Relaxed structures from a DFT study of tricarbonyl(2,3-dimethylbutadiene)ruthenium adsorbed on α-cristobalite SiO2(101) with 2.4 OSiMe3 and 2.4 OH per nm²

They can include metastable forms and reference structures, such as a clean host or a free molecule. Learned potentials proposed many of the starting structures, and made any amorphous part.

A slab (C21H58O67RuSi36), relaxed in r2SCAN+rVV10 with the first 40 atoms held:
183
Lattice="12.8567 0 0 -2.0524 12.6918 0 0 0 33" pbc="T T F"
H 7.08 2.814 5
H 3.353 5.987 5
H -0.375 9.16 5
H 8.755 12.333 5
H 1.73 0.184 5.474
H 10.859 3.357 5.474
H 7.132 6.53 5.474
H 3.405 9.703 5.474
O 5.86 1.102 6.332
O 2.133 4.275 6.332
O 11.262 7.448 6.332
O 7.535 10.621 6.332
Si 6.589 2.542 6.355
Si 2.862 5.715 6.355
Si -0.866 8.888 6.355
Si 8.264 12.061 6.355
Si 2.254 0.294 6.843
O 9.267 0.518 6.773
Si 11.383 3.467 6.843
O 5.539 3.691 6.773
Si 7.656 6.64 6.843
O 1.812 6.864 6.773
Si 3.929 9.813 6.843
O 10.941 10.037 6.773
O 0 2.816 6.898
O 9.129 5.989 6.898
O 5.402 9.162 6.898
O 1.675 12.335 6.898
Si 5.232 0.017 7.345
O 2.383 1.84 7.29
Si 1.505 3.19 7.345
O 11.512 5.013 7.29
Si 10.634 6.363 7.345
O 7.785 8.186 7.29
Si 6.907 9.536 7.345
O 4.058 11.358 7.29
O 7.806 2.577 7.414
O 4.078 5.75 7.414
O 0.351 8.923 7.414
O 9.48 12.096 7.414
Si 9.106 1.726 7.828
Si 5.375 4.892 7.845
Si 1.65 8.069 7.84
O 10.412 2.674 7.866
O 6.682 5.842 7.866
O 2.956 9.017 7.866
Si 10.775 11.236 7.854
O -0.772 12.185 7.865
O 1.544 3.799 8.844
O 10.692 7.004 8.824
O 5.282 0.603 8.859
O 6.934 10.127 8.859
O 8.887 1.134 9.302
O 5.151 4.291 9.323
O 1.437 7.481 9.325
O 10.55 10.664 9.348
O 9.467 5.126 10.162
Si 4.792 0.201 10.348
O 0.425 1.89 10.25
Si 1.07 3.371 10.327
Si 10.165 6.579 10.284
O 5.759 8.289 10.302
O 2.045 11.432 10.263
Si 6.46 9.744 10.361
O 11.044 0.595 10.738
O 7.303 3.727 10.75
Si 9.563 1.229 10.757
Si 5.813 4.35 10.794
O 3.569 6.93 10.805
Si 2.077 7.53 10.803
O 9.081 7.648 10.8
O -0.176 10.096 10.787
Si -1.672 10.696 10.836
O 3.7 1.277 10.865
O -0.058 4.408 10.85
O 5.395 10.831 10.902
Si 8.798 4.108 11.233
Si 12.525 0.915 11.303
O 9.68 2.754 11.292
O 5.919 5.872 11.329
O 11.398 6.574 11.326
Si 5.066 7.249 11.335
Si 1.316 10.437 11.316
O 6.003 0.217 11.421
O 2.305 3.428 11.362
O 2.123 9.036 11.4
O 7.701 9.76 11.397
O -1.583 12.209 11.416
O 8.624 0.39 11.74
O 1.153 6.602 11.748
O 4.904 3.469 11.79
Si -0.189 5.706 11.803
O 10.288 9.789 11.825
Si 3.574 2.552 11.86
Si 8.96 8.863 11.868
Si 5.286 12.116 11.882
O 8.83 4.738 12.725
O 12.49 1.585 12.784
O 1.306 11.082 12.804
H 11.992 2.405 12.874
H 8.476 5.623 12.858
O 5.098 7.787 12.855
H 0.95 11.97 12.916
H 4.514 8.487 13.17
O -0.433 5.25 13.33
H 0.439 8.115 13.334
O 8.759 8.224 13.321
O 3.334 2.068 13.368
O 5.26 11.727 13.443
H 8.388 12.219 13.383
H -1.254 7.915 13.783
H 8.516 1.928 13.951
H 2.456 4.537 13.975
H -0.418 9.485 14.009
H 2.367 6.295 14.061
C -0.321 8.406 14.07
H 8.066 10.638 14.089
H 6.045 3.328 14.314
C 8.014 11.711 14.273
H 5.456 0.097 14.363
O 3.261 9.387 14.451
C 2.104 5.372 14.584
Si 6.277 12.233 14.677
H 4.755 4.403 14.836
Si 0.273 5.285 14.81
H 10.204 6.04 14.758
C 8.284 1.393 14.874
Si 3.995 2.043 14.899
C 5.229 3.438 15.03
Si 8.685 7.997 14.969
H 6.332 7.272 15.073
H 10.23 9.949 15.125
H 8.691 11.943 15.098
C 4.759 0.374 15.152
H 7.318 1.739 15.238
H 8.578 5.506 15.172
H 6.423 9.023 15.168
H 1.935 12.295 15.189
H -0.245 2.947 15.291
C 9.321 6.286 15.349
C 2.48 9.326 15.302
C 0.169 7.955 15.407
H 2.636 5.366 15.534
C 6.906 8.1 15.493
H 9.035 1.682 15.617
O -0.132 6.683 15.654
C -0.473 3.902 15.769
H 11.298 4.027 15.781
C 9.756 9.265 15.83
H 1.804 1.559 15.918
H 5.664 3.475 16.033
H 5.289 0.336 16.108
C 2.631 2.233 16.149
H 4.819 10.786 16.063
O -0.461 11.59 16.137
H 2.243 3.247 16.224
C 0.146 10.631 16.34
C 5.675 11.433 16.258
H 9.605 6.242 16.405
H 10.55 8.786 16.409
H 9.171 9.874 16.522
H 6.838 8.049 16.583
Ru 1.186 9.087 16.662
H 6.456 10.83 16.727
H -0.12 3.85 16.799
H 5.362 12.189 16.982
H 3.01 1.949 17.135
H 4.166 7.383 17.311
H 2.716 5.894 17.716
H 4.661 9.03 17.706
H 0.958 5.669 17.789
C 4.071 8.18 18.049
C 1.808 6.169 18.252
H -0.564 7.49 18.303
C 1.577 7.648 18.306
C 2.647 8.596 18.285
H 3.102 10.694 18.268
C 0.253 8.192 18.442
C 2.312 9.97 18.432
H 4.516 7.826 18.985
H 1.544 10.28 19.128
H 0.05 8.965 19.175
H 1.897 5.774 19.27

A slab (C12H48O64Si36), relaxed in r2SCAN+rVV10 with the first 40 atoms held:
160
Lattice="12.8567 0 0 -2.0524 12.6918 0 0 0 29" pbc="T T F"
H 7.08 2.814 5
H 3.353 5.987 5
H -0.375 9.16 5
H 8.755 12.333 5
H 1.73 0.184 5.474
H 10.859 3.357 5.474
H 7.132 6.53 5.474
H 3.405 9.703 5.474
O 5.86 1.102 6.332
O 2.133 4.275 6.332
O 11.262 7.448 6.332
O 7.535 10.621 6.332
Si 6.589 2.542 6.355
Si 2.862 5.715 6.355
Si -0.866 8.888 6.355
Si 8.264 12.061 6.355
Si 2.254 0.294 6.843
O 9.267 0.518 6.773
Si 11.383 3.467 6.843
O 5.539 3.691 6.773
Si 7.656 6.64 6.843
O 1.812 6.864 6.773
Si 3.929 9.813 6.843
O 10.941 10.037 6.773
O 0 2.816 6.898
O 9.129 5.989 6.898
O 5.402 9.162 6.898
O 1.675 12.335 6.898
Si 5.232 0.017 7.345
O 2.383 1.84 7.29
Si 1.505 3.19 7.345
O 11.512 5.013 7.29
Si 10.634 6.363 7.345
O 7.785 8.186 7.29
Si 6.907 9.536 7.345
O 4.058 11.358 7.29
O 7.806 2.577 7.414
O 4.078 5.75 7.414
O 0.351 8.923 7.414
O 9.48 12.096 7.414
Si 9.104 1.722 7.834
Si 5.377 4.891 7.847
Si 1.649 8.069 7.84
O 10.411 2.671 7.866
O 6.681 5.845 7.866
O 2.957 9.015 7.865
Si 10.778 11.235 7.854
O -0.774 12.19 7.865
O 5.28 0.634 8.836
O 1.523 3.801 8.849
O 10.676 7.001 8.828
O 6.933 10.15 8.847
O 8.878 1.123 9.308
O 5.182 4.294 9.334
O 1.43 7.486 9.325
O 10.585 10.64 9.344
O 9.598 5.069 10.21
O 2.115 11.409 10.24
Si 4.835 0.188 10.321
O 0.484 1.886 10.296
Si 10.242 6.551 10.314
O 5.866 8.229 10.26
Si 6.503 9.713 10.342
Si 1.118 3.371 10.355
O 11.091 0.574 10.648
Si 9.596 1.164 10.748
O 7.37 3.764 10.743
O 3.626 6.934 10.681
Si 5.859 4.325 10.802
Si 2.13 7.527 10.776
O -0.115 10.097 10.791
Si -1.624 10.668 10.829
O 3.728 1.222 10.877
O 9.131 7.568 10.892
O 5.396 10.727 10.945
O 0.015 4.381 10.973
O 6.105 0.236 11.312
Si 12.545 0.883 11.289
O 9.688 2.675 11.326
O 2.406 3.431 11.327
Si 8.873 4.068 11.258
O 11.522 6.595 11.291
Si 5.099 7.228 11.276
O 7.765 9.756 11.343
Si 1.385 10.425 11.305
O 5.91 5.836 11.387
O 2.204 9.031 11.375
O -1.558 12.181 11.406
O 8.721 0.249 11.736
Si 3.632 2.512 11.846
O 4.99 3.388 11.784
O 1.268 6.598 11.763
O 10.34 9.747 11.808
Si 5.313 12.07 11.849
Si -0.093 5.732 11.861
Si 8.995 8.852 11.874
O 12.44 1.49 12.789
O 8.924 4.679 12.758
O 5.05 7.833 12.781
O 1.425 11.061 12.797
H 12.061 2.367 12.9
H 8.458 5.503 12.929
H 4.662 8.705 12.909
H 1.081 11.951 12.926
O 3.385 1.988 13.345
O -0.313 5.383 13.414
O 8.728 8.331 13.364
O 5.138 11.708 13.405
H -0.004 8.467 13.488
H 7.659 2.16 13.627
H 11.152 8.177 13.857
H 5.976 1.745 13.951
H 3.827 4.955 14.172
H 9.895 0.398 14.252
H 6.79 6.068 14.297
C -0.694 8.102 14.255
H 6.405 9.89 14.289
C 6.987 1.706 14.36
H 0.908 3.586 14.405
H 2.214 6.792 14.612
H 5.215 4 14.692
Si 5.463 12.653 14.747
Si -0.217 6.376 14.757
Si 3.167 2.654 14.858
C 4.168 4.225 14.911
Si 8.055 8.114 14.863
H 0.831 1.941 15.037
H 8.34 5.606 15.039
C 1.348 2.899 15.129
C 7.531 6.336 15.056
H -0.615 8.788 15.102
C 6.549 9.179 15.102
C 7.293 12.679 15.103
H 5.648 8.569 15.172
H 7.018 2.335 15.254
H 7.707 11.696 15.327
C 1.527 6.465 15.396
H 10.486 5.551 15.651
H 1.89 5.52 15.794
H 3.439 11.786 15.849
H 4.126 4.706 15.891
H 3.335 0.45 15.963
H 9.543 0.635 15.962
C 11.515 5.589 16.012
H 7.027 6.238 16.023
H 9.65 9.622 15.992
H 6.647 9.747 16.028
H 4.856 1.333 16.117
C 3.773 1.438 16.124
H 1.159 3.29 16.132
H 10.193 7.951 16.145
C 9.315 8.593 16.146
C 4.484 11.903 16.139
H 11.837 4.561 16.195
H 1.573 7.207 16.2
H 4.866 10.916 16.399
H 11.524 6.118 16.968
H 4.517 12.525 17.037
H 3.476 1.767 17.123
H 8.857 8.537 17.137
